Relaxed crystal structures

Li2PdSn (F-43m), relaxed in r2SCAN+rVV10:
{"group": "F-43m", "cell": {"a": 6.31}, "sites": [["Sn", "4a", 0, 0, 0], ["Pd", "4c", 0.25, 0.25, 0.25], ["Li", "4b", 0.5, 0.5, 0.5], ["Li", "4d", 0.75, 0.75, 0.75]]}

LiMgIrSn (F-43m), relaxed in r2SCAN+rVV10:
{"group": "F-43m", "cell": {"a": 6.354}, "sites": [["Sn", "4a", 0, 0, 0], ["Ir", "4c", 0.25, 0.25, 0.25], ["Mg", "4b", 0.5, 0.5, 0.5], ["Li", "4d", 0.75, 0.75, 0.75]]}

Na2PdSn (F-43m), relaxed in r2SCAN+rVV10:
{"group": "F-43m", "cell": {"a": 6.809}, "sites": [["Sn", "4a", 0, 0, 0], ["Pd", "4c", 0.25, 0.25, 0.25], ["Na", "4b", 0.5, 0.5, 0.5], ["Na", "4d", 0.75, 0.75, 0.75]]}

Mg2PtAuSnSb (R3m), relaxed in r2SCAN+rVV10:
{"group": "R3m", "cell": {"a": 4.471, "c": 22.106}, "sites": [["Sn", "3a", 0, 0, 0], ["Sb", "3a", 0, 0, 0.4941], ["Pt", "3a", 0, 0, 0.1219], ["Au", "3a", 0, 0, 0.6214], ["Mg", "3a", 0, 0, 0.2445], ["Mg", "3a", 0, 0, 0.7479]]}

Mg2PtAuSnSb (R3m), relaxed in PBEsol:
{"group": "R3m", "cell": {"a": 4.474, "c": 22.13}, "sites": [["Sn", "3a", 0, 0, 0], ["Sb", "3a", 0, 0, 0.4939], ["Pt", "3a", 0, 0, 0.122], ["Au", "3a", 0, 0, 0.6212], ["Mg", "3a", 0, 0, 0.2444], ["Mg", "3a", 0, 0, 0.7478]]}

LiMg3Pd2AgSn3 (P3m1), relaxed in r2SCAN+rVV10:
{"group": "P3m1", "cell": {"a": 4.519, "c": 11.052}, "sites": [["Sn", "1a", 0, 0, 0], ["Sn", "1c", "2/3", "1/3", 0.3436], ["Sn", "1b", "1/3", "2/3", 0.6578], ["Ag", "1a", 0, 0, 0.249], ["Pd", "1c", "2/3", "1/3", 0.5932], ["Pd", "1b", "1/3", "2/3", 0.9098], ["Mg", "1a", 0, 0, 0.4963], ["Mg", "1c", "2/3", "1/3", 0.8506], ["Mg", "1b", "1/3", "2/3", 0.1578], ["Li", "1a", 0, 0, 0.7497]]}

Li7Mg6Pd6AgSn7 (R3), relaxed in r2SCAN+rVV10:
{"group": "R3", "cell": {"a": 12.022, "c": 11.133}, "sites": [["Sn", "3a", 0, 0, 0], ["Sn", "9b", 0.4393, 0.1465, 0.0096], ["Sn", "9b", 0.5769, 0.8591, 0.0079], ["Ag", "3a", 0, 0, 0.2613], ["Pd", "9b", 0.4264, 0.1362, 0.2605], ["Pd", "9b", 0.5756, 0.8675, 0.2545], ["Li", "3a", 0, 0, 0.5359], ["Mg", "9b", 0.4219, 0.1393, 0.5076], ["Mg", "9b", 0.5555, 0.847, 0.5017], ["Li", "9b", 0.4363, 0.1544, 0.7632], ["Li", "9b", 0.5755, 0.8548, 0.7542]]}

Li15Mg9Pd11AgSn12 (P3m1), relaxed in r2SCAN+rVV10:
{"group": "P3m1", "cell": {"a": 9.095, "c": 11.116}, "sites": [["Sn", "1a", 0, 0, 0], ["Sn", "3d", 0.5001, 0.4999, 0.0028], ["Sn", "1c", "2/3", "1/3", 0.3369], ["Sn", "3d", 0.1706, 0.8294, 0.3386], ["Sn", "1b", "1/3", "2/3", 0.6729], ["Sn", "3d", 0.8336, 0.1664, 0.6705], ["Ag", "1a", 0, 0, 0.2592], ["Pd", "3d", 0.5014, 0.4986, 0.2543], ["Pd", "1c", "2/3", "1/3", 0.5865], ["Pd", "3d", 0.1678, 0.8322, 0.5883], ["Pd", "1b", "1/3", "2/3", 0.9222], ["Pd", "3d", 0.834, 0.166, 0.9216], ["Li", "1a", 0, 0, 0.5102], ["Mg", "3d", 0.5005, 0.4995, 0.5049], ["Li", "1c", "2/3", "1/3", 0.8367], ["Mg", "3d", 0.1669, 0.8331, 0.8374], ["Li", "1b", "1/3", "2/3", 0.1744], ["Mg", "3d", 0.8302, 0.1698, 0.1692], ["Li", "1a", 0, 0, 0.7452], ["Li", "3d", 0.5064, 0.4936, 0.7564], ["Li", "1c", "2/3", "1/3", 0.0744], ["Li", "3d", 0.1737, 0.8263, 0.0902], ["Li", "1b", "1/3", "2/3", 0.4185], ["Li", "3d", 0.8393, 0.1607, 0.4229]]}

Mg2NiCuSnSb (R3m), relaxed in r2SCAN+rVV10:
{"group": "R3m", "cell": {"a": 4.294, "c": 21.169}, "sites": [["Sn", "3a", 0, 0, 0], ["Sb", "3a", 0, 0, 0.4947], ["Ni", "3a", 0, 0, 0.123], ["Cu", "3a", 0, 0, 0.6215], ["Mg", "3a", 0, 0, 0.2458], ["Mg", "3a", 0, 0, 0.7481]]}

Mg2PdCuSnSb (R3m), relaxed in r2SCAN+rVV10:
{"group": "R3m", "cell": {"a": 4.395, "c": 21.537}, "sites": [["Sn", "3a", 0, 0, 0], ["Sb", "3a", 0, 0, 0.5034], ["Pd", "3a", 0, 0, 0.1269], ["Cu", "3a", 0, 0, 0.6259], ["Mg", "3a", 0, 0, 0.2524], ["Mg", "3a", 0, 0, 0.7504]]}

Li15Mg9Pd11AgSn12 (P3m1), relaxed in PBEsol:
{"group": "P3m1", "cell": {"a": 9.075, "c": 11.099}, "sites": [["Sn", "1a", 0, 0, 0], ["Sn", "3d", 0.5001, 0.4999, 0.0026], ["Sn", "1c", "2/3", "1/3", 0.3369], ["Sn", "3d", 0.1707, 0.8293, 0.3383], ["Sn", "1b", "1/3", "2/3", 0.6727], ["Sn", "3d", 0.8337, 0.1663, 0.6702], ["Ag", "1a", 0, 0, 0.2595], ["Pd", "3d", 0.5012, 0.4988, 0.2539], ["Pd", "1c", "2/3", "1/3", 0.587], ["Pd", "3d", 0.1676, 0.8324, 0.5879], ["Pd", "1b", "1/3", "2/3", 0.9223], ["Pd", "3d", 0.8338, 0.1662, 0.9211], ["Li", "1a", 0, 0, 0.51], ["Mg", "3d", 0.5006, 0.4994, 0.5047], ["Li", "1c", "2/3", "1/3", 0.8368], ["Mg", "3d", 0.1669, 0.8331, 0.8371], ["Li", "1b", "1/3", "2/3", 0.1743], ["Mg", "3d", 0.8304, 0.1696, 0.169], ["Li", "1a", 0, 0, 0.745], ["Li", "3d", 0.5066, 0.4934, 0.7563], ["Li", "1c", "2/3", "1/3", 0.0745], ["Li", "3d", 0.1739, 0.8261, 0.0899], ["Li", "1b", "1/3", "2/3", 0.4187], ["Li", "3d", 0.8395, 0.1605, 0.4227]]}
